Relaxed crystal structures

BeB2CN4 (I-4), relaxed in r2SCAN:
{"group": "I-4", "cell": {"a": 3.621, "c": 7.283}, "sites": [["B", "2a", 0, 0, 0], ["C", "2b", 0, 0, 0.5], ["B", "2c", 0, 0.5, 0.25], ["Be", "2d", 0, 0.5, 0.75], ["N", "8g", 0.2486, 0.2712, 0.1185]]}

SiBCP (P3m1), relaxed in r2SCAN:
{"group": "P3m1", "cell": {"a": 3.127, "c": 5.206}, "sites": [["Si", "1b", "1/3", "2/3", 0], ["B", "1b", "1/3", "2/3", 0.3908], ["P", "1c", "2/3", "1/3", 0.5166], ["C", "1c", "2/3", "1/3", 0.8744]]}
